Relaxed point defects in HgGa4SAs4 (Cm)

Each is one defect in a periodic cell, named by the atoms that it adds and removes. Nearby atoms may have rearranged, and its site needn't be the most stable one. Unless it was free, the lattice is the bulk crystal's, which may come from another functional.

Ga in place of one S atom (As20Ga21Hg5S4, charge +3), relaxed in r2SCAN:
50
Lattice="-4.8431 0 8.6498 -6.6991 10.0407 -0.0243 -6.6991 -10.0407 -0.0243" pbc="T T T"
Ga -5.932 -0.039 1.416
S -6.009 -3.96 1.514
S -12.718 -2.036 1.519
S -12.718 2.011 1.519
S -5.998 3.959 1.504
Ga -3.314 0.022 1.742
Ga -3.681 -3.997 1.762
Ga -10.399 -2.045 1.771
Ga -10.404 2.047 1.785
Ga -3.681 4.025 1.757
As -9.646 -7.989 2.983
As -9.675 -4.023 2.992
As -9.769 0.004 2.975
As -9.667 4.047 2.965
As -9.644 8.031 2.975
Ga -7.258 -4.016 3.488
Ga -13.916 -2.001 3.513
Ga -13.905 2.044 3.518
Ga -7.253 4.051 3.467
Ga -7.454 0.015 3.681
As -6.634 -2.005 4.746
As -6.619 2.048 4.731
As -13.312 -4.018 4.752
As -13.37 0.016 4.781
As -13.306 4.051 4.773
Ga -10.882 -8.019 5.11
Ga -10.891 -4.051 5.126
Ga -10.86 4.054 5.111
Ga -10.886 8.056 5.103
Ga -10.928 -0.014 5.165
As -10.209 2.001 6.312
As -10.275 -6.034 6.37
As -10.26 -2.007 6.371
As -3.609 0.015 6.374
As -10.267 6.059 6.363
Ga -7.92 -6.002 6.884
Ga -7.89 -2.036 6.911
Ga -14.631 -0.002 6.9
Ga -7.857 2.042 6.891
Ga -7.896 6.005 6.865
As -7.374 0.008 8.135
As -7.472 -4.025 8.234
As -14.219 -2.007 8.21
As -14.258 2.008 8.217
As -7.457 4.042 8.228
Hg -11.724 2.125 8.358
Hg -11.621 -6.095 8.548
Hg -11.69 -2.098 8.496
Hg -11.637 5.953 8.518
Hg -11.503 9.955 8.61

Ga in place of one S atom (As20Ga21Hg5S4, charge -1), loosely relaxed in r2SCAN:
50
Lattice="-4.8431 0 8.6498 -6.6991 10.0407 -0.0243 -6.6991 -10.0407 -0.0243" pbc="T T T"
S -12.709 -2.091 1.524
S -12.681 2.04 1.516
S -5.974 3.852 1.542
S -5.985 -3.834 1.55
Ga -5.932 -0.058 1.684
Ga -10.349 2.003 1.711
Ga -10.368 -6.055 1.775
Ga -10.408 -2.022 1.785
Ga -3.576 -0.064 1.783
Ga -10.349 6.033 1.79
As -9.622 -8.049 2.996
As -9.664 -4.033 2.982
As -9.751 -0.009 2.987
As -9.648 4.004 2.962
As -9.569 7.999 3.022
Ga -7.233 -3.997 3.531
Ga -13.892 -2.042 3.54
Ga -13.916 2.021 3.505
Ga -7.219 3.987 3.512
Ga -7.356 -0.084 3.554
As -13.287 -4.05 4.785
As -13.32 -0.001 4.782
As -6.666 1.972 4.797
As -13.301 4.027 4.759
As -6.656 -2.039 4.877
Ga -10.856 -4.032 5.133
Ga -10.889 0.047 5.122
Ga -4.223 2 5.117
Ga -10.853 3.993 5.098
Ga -10.895 8.016 5.107
As -10.197 -1.993 6.32
As -3.594 -0.006 6.344
As -10.282 -6.039 6.362
As -10.275 2.028 6.375
As -10.284 5.997 6.357
Ga -7.924 -6.023 6.883
Ga -14.667 0.043 6.852
Ga -7.91 1.995 6.92
Ga -7.924 5.991 6.897
Ga -7.848 -2.012 6.999
As -14.287 -2 8.188
As -14.171 2.029 8.158
As -7.48 -4.051 8.264
Hg -11.763 -1.903 8.308
As -7.36 0.011 8.257
As -7.457 4.015 8.253
Hg -11.665 1.364 8.495
Hg -11.634 5.74 8.545
Hg -11.604 -5.991 8.587
Hg -11.528 9.943 8.566

Ga in place of one S atom (As20Ga21Hg5S4, charge -3), loosely relaxed in r2SCAN:
50
Lattice="-4.8431 0 8.6498 -6.6991 10.0407 -0.0243 -6.6991 -10.0407 -0.0243" pbc="T T T"
Hg -6.697 -1.796 0.132
Hg -6.701 1.699 0.069
S -12.687 -2.016 1.491
S -12.698 1.99 1.495
S -5.969 -4.178 1.567
Ga -5.954 -0.04 1.631
S -5.947 4.134 1.586
Ga -10.346 -1.973 1.68
Ga -10.358 1.997 1.684
Ga -10.337 -5.985 1.774
Ga -3.646 0.042 1.751
Ga -10.362 6.023 1.761
As -9.626 -3.974 2.937
As -9.63 4.005 2.932
As -9.612 8.042 2.947
As -9.592 -7.997 2.967
As -9.741 0.01 2.984
Ga -7.212 -3.984 3.518
Ga -13.931 -2.019 3.489
Ga -7.314 0.033 3.5
Ga -13.912 2.062 3.499
Ga -7.221 4.032 3.526
As -13.341 0.017 4.746
As -13.31 -4.003 4.768
As -6.676 -1.982 4.826
As -6.671 2.03 4.825
As -13.305 4.048 4.775
Ga -10.862 -3.98 5.07
Ga -4.213 -1.994 5.078
Ga -10.909 -0.004 5.116
Ga -4.211 2.023 5.083
Ga -10.854 3.994 5.063
As -10.292 -6.01 6.305
As -3.555 0.009 6.31
As -10.339 2.024 6.349
As -10.29 6.02 6.299
As -10.356 -2.025 6.378
Ga -7.947 -6.028 6.893
Ga -7.983 -1.995 6.901
Ga -14.618 0.017 6.861
Ga -7.977 2.034 6.898
Ga -7.943 6.058 6.885
As -14.144 -2.01 8.144
As -7.512 -4.009 8.222
As -7.44 0.021 8.201
As -14.134 2.036 8.151
As -7.518 4.038 8.223
Hg -11.661 -6.109 8.493
Hg -4.909 -0.107 8.485
Hg -11.655 5.912 8.496

Ga in place of one S atom (As20Ga21Hg5S4, charge +2, atomic moments summing to 0.6 μB), relaxed in r2SCAN:
50
Lattice="-4.8431 0 8.6498 -6.6991 10.0407 -0.0243 -6.6991 -10.0407 -0.0243" pbc="T T T"
S -6.003 -3.963 1.52
S -12.714 -2.046 1.526
Ga -5.981 -0.023 1.517
S -12.715 2.017 1.522
S -5.992 3.963 1.516
Ga -10.371 -6.021 1.748
Ga -3.442 0.019 1.668
Ga -3.671 -3.993 1.769
Ga -10.399 -2.034 1.785
Ga -10.406 2.036 1.8
As -9.652 -8.016 2.964
As -9.665 -4.022 2.999
As -9.792 0.003 3.006
As -9.659 4.046 2.968
As -9.652 8.052 2.956
Ga -7.243 -4.009 3.504
Ga -13.936 -1.997 3.51
Ga -13.923 2.034 3.511
Ga -7.242 4.044 3.49
Ga -7.427 0.017 3.575
As -6.634 -1.992 4.746
As -6.622 2.035 4.739
As -13.312 -4.008 4.763
As -13.362 0.014 4.785
As -13.307 4.04 4.774
Ga -10.887 -8.029 5.092
Ga -10.884 -4.041 5.132
Ga -4.189 -1.98 5.112
Ga -10.856 4.048 5.116
Ga -10.939 -0.013 5.166
As -10.2 1.999 6.316
As -10.274 -6.042 6.361
As -10.247 -2.003 6.375
As -3.59 0.013 6.365
As -10.264 6.064 6.357
Ga -7.917 -6.007 6.893
Ga -7.872 -2.018 6.892
Ga -14.632 -0.002 6.89
Ga -7.841 2.03 6.885
Ga -7.894 6.015 6.883
As -7.33 0.007 8.133
As -7.478 -4.016 8.227
As -14.211 -1.996 8.227
As -14.257 2.001 8.229
As -7.467 4.035 8.23
Hg -11.718 2.118 8.352
Hg -11.627 -6.096 8.54
Hg -11.675 -2.086 8.488
Hg -11.64 5.948 8.514
Hg -11.488 9.948 8.599

Ga in place of one S atom (As20Ga21Hg5S4, charge -2, atomic moments summing to 0.6 μB), loosely relaxed in r2SCAN:
50
Lattice="-4.8431 0 8.6498 -6.6991 10.0407 -0.0243 -6.6991 -10.0407 -0.0243" pbc="T T T"
S -12.697 -2.072 1.515
S -12.688 1.998 1.516
S -5.975 -4.03 1.559
Ga -5.956 -0.064 1.629
S -5.962 3.973 1.57
Ga -10.378 -2.015 1.742
Ga -10.353 1.979 1.71
Ga -10.35 -6.038 1.788
Ga -3.624 -0.04 1.766
Ga -10.352 6.005 1.784
As -9.609 -8.048 2.986
As -9.646 -4.02 2.977
As -9.74 -0.019 2.994
As -9.636 3.985 2.956
As -9.588 8.002 2.989
Ga -7.219 -4.009 3.531
Ga -13.91 -2.045 3.522
Ga -7.321 -0.043 3.521
Ga -13.917 2.023 3.51
Ga -7.218 3.987 3.532
As -13.298 -4.043 4.783
As -13.325 -0.008 4.772
As -6.664 1.979 4.821
As -13.303 4.021 4.776
As -6.66 -2.027 4.853
Ga -10.863 -4.021 5.12
Ga -10.893 0.008 5.126
Ga -4.213 1.991 5.107
Ga -10.851 3.984 5.089
Ga -10.9 8.013 5.087
As -10.29 -6.043 6.34
As -3.572 -0.019 6.337
As -10.276 5.996 6.34
As -10.275 -2.019 6.36
As -10.296 2.015 6.362
Ga -7.939 -6.037 6.894
Ga -14.64 0.011 6.863
Ga -7.934 1.997 6.922
Ga -7.919 6.007 6.904
Ga -7.911 -2.017 6.95
As -7.494 -4.044 8.248
As -14.211 -2.017 8.177
As -7.393 -0.004 8.238
As -14.168 2.018 8.16
As -7.481 4.008 8.25
Hg -11.642 5.807 8.527
Hg -11.562 9.922 8.526
Hg -11.624 -6.058 8.555
Hg -11.645 -1.817 8.57
Hg -11.615 1.561 8.602

Ga in place of one As atom (As19Ga21Hg5S5, charge -1, atomic moments summing to 0.6 μB), relaxed in r2SCAN:
50
Lattice="-4.8431 0 8.6498 -6.6991 10.0407 -0.0243 -6.6991 -10.0407 -0.0243" pbc="T T T"
S -5.986 -4.02 1.528
S -12.751 -2.056 1.509
S -5.92 0.004 1.499
S -12.712 2.044 1.484
S -5.986 4.005 1.528
Ga -10.367 -6.032 1.756
Ga -3.66 -3.98 1.771
Ga -3.63 0.02 1.755
Ga -10.36 1.971 1.778
Ga -10.439 -1.986 1.855
Ga -9.607 0.042 2.946
As -9.65 4.052 2.927
As -9.643 -8.027 2.974
As -9.66 -4.031 2.973
As -9.67 8.056 2.976
Ga -7.264 0.019 3.434
Ga -7.229 -3.984 3.508
Ga -13.965 -1.998 3.498
Ga -13.924 2.03 3.472
Ga -7.241 4.022 3.511
As -13.303 4.041 4.741
As -13.321 -4.003 4.769
As -6.599 -1.975 4.763
As -13.354 0.011 4.765
As -6.584 2.016 4.764
Ga -10.912 -0.072 5.026
Ga -10.868 -8.013 5.115
Ga -10.874 -4.016 5.118
Ga -10.85 4.021 5.069
Ga -10.887 8.034 5.122
As -10.253 1.981 6.277
As -10.252 6.02 6.35
As -10.272 -10.034 6.357
As -10.248 -6.018 6.356
As -10.288 -2.012 6.375
Ga -7.898 2.012 6.85
Ga -7.881 -6.001 6.877
Ga -14.603 -3.996 6.888
Ga -7.908 -1.984 6.862
Ga -14.62 0.025 6.891
As -7.482 -3.986 8.208
As -7.453 0.017 8.203
As -14.178 2.049 8.189
As -7.5 4.021 8.216
As -14.223 -1.977 8.263
Hg -11.651 -6.111 8.51
Hg -11.675 -2.088 8.55
Hg -11.629 1.893 8.48
Hg -11.643 5.923 8.51
Hg -4.912 -0.068 8.579

Ga in place of one Hg atom (As20Ga21Hg4S5, charge +1), loosely relaxed in r2SCAN:
50
Lattice="-4.8431 0 8.6498 -6.6991 10.0407 -0.0243 -6.6991 -10.0407 -0.0243" pbc="T T T"
Ga -13.398 -0.012 0.03
S -12.752 -1.875 1.394
S -12.744 1.892 1.41
S -6 -4.04 1.526
S -5.952 -0.014 1.515
S -5.998 4.014 1.525
Ga -10.366 -1.97 1.707
Ga -10.357 1.987 1.711
Ga -10.382 -6.012 1.764
Ga -3.681 -4.008 1.791
Ga -3.632 0.011 1.781
As -9.69 -8.031 3.009
As -9.69 -3.986 2.954
As -9.667 0.006 2.969
As -9.684 4.004 2.955
As -9.691 8.05 3.011
Ga -7.256 -4.001 3.491
Ga -13.971 -1.969 3.465
Ga -7.223 0.016 3.488
Ga -13.975 1.992 3.475
Ga -7.251 4.038 3.492
As -13.31 -3.984 4.721
As -13.321 4.011 4.72
As -6.632 -1.998 4.768
As -13.348 0.007 4.765
As -6.635 2.026 4.768
Ga -10.866 -3.979 5.114
Ga -10.889 0.012 5.121
Ga -10.876 4 5.105
Ga -10.918 -8.017 5.161
Ga -10.917 8.041 5.166
As -10.26 -6.003 6.343
As -10.266 6.01 6.341
As -10.233 -1.977 6.372
As -10.24 1.994 6.368
As -3.671 0.008 6.537
Ga -7.904 -6.01 6.875
Ga -7.86 -1.991 6.906
Ga -14.643 0.013 6.891
Ga -7.868 2.014 6.904
Ga -7.908 6.042 6.869
As -7.487 -4.009 8.234
As -14.16 -2.001 8.178
As -14.16 2.023 8.178
As -7.496 4.033 8.227
As -7.273 0.009 8.262
Hg -11.659 -6.053 8.482
Hg -11.619 -2.107 8.527
Hg -11.62 1.907 8.531
Hg -11.652 5.876 8.489

Ga in place of one Hg atom (As20Ga21Hg4S5, charge -1), loosely relaxed in r2SCAN:
50
Lattice="-4.8431 0 8.6498 -6.6991 10.0407 -0.0243 -6.6991 -10.0407 -0.0243" pbc="T T T"
Ga -13.219 0.144 0.315
S -6.001 -3.968 1.512
S -5.977 -0.001 1.503
S -5.996 3.951 1.512
S -12.678 -2.248 1.551
Ga -10.37 -2.041 1.746
Ga -3.621 0.002 1.663
S -12.6 2.421 1.706
Ga -3.668 -3.994 1.754
Ga -10.324 2.063 1.777
Ga -3.664 4.006 1.756
As -9.652 -8.041 2.937
As -9.684 -0.002 2.949
As -9.663 8.044 2.934
As -9.644 -4.034 2.965
As -9.619 4.059 2.974
Ga -7.23 -4.019 3.503
Ga -13.95 -2.036 3.476
Ga -7.241 0.002 3.479
Ga -13.956 2.062 3.541
Ga -7.213 4.035 3.503
As -13.37 -0.004 4.74
As -13.322 -4.016 4.774
As -6.634 -2.007 4.753
As -6.636 2.008 4.756
As -13.338 4.044 4.817
Ga -10.884 -4.02 5.098
Ga -4.185 -1.97 5.096
Ga -10.916 -0.006 5.091
Ga -4.189 1.943 5.102
Ga -10.882 4.019 5.096
As -10.286 -6.055 6.31
As -10.271 -2.009 6.332
As -10.273 1.996 6.322
As -10.28 6.037 6.318
As -3.734 -0.025 6.447
Ga -14.752 -0.014 6.822
Ga -7.944 -6.008 6.922
Ga -7.906 -1.964 6.887
Ga -7.905 1.942 6.892
Ga -7.929 6.015 6.894
As -7.501 -3.998 8.208
As -14.208 -1.998 8.181
As -7.282 -0.023 8.19
As -14.231 1.985 8.181
As -7.501 3.996 8.198
Hg -11.648 -6.021 8.496
Hg -11.654 -2.033 8.501
Hg -11.675 1.904 8.479
Hg -11.646 5.909 8.498
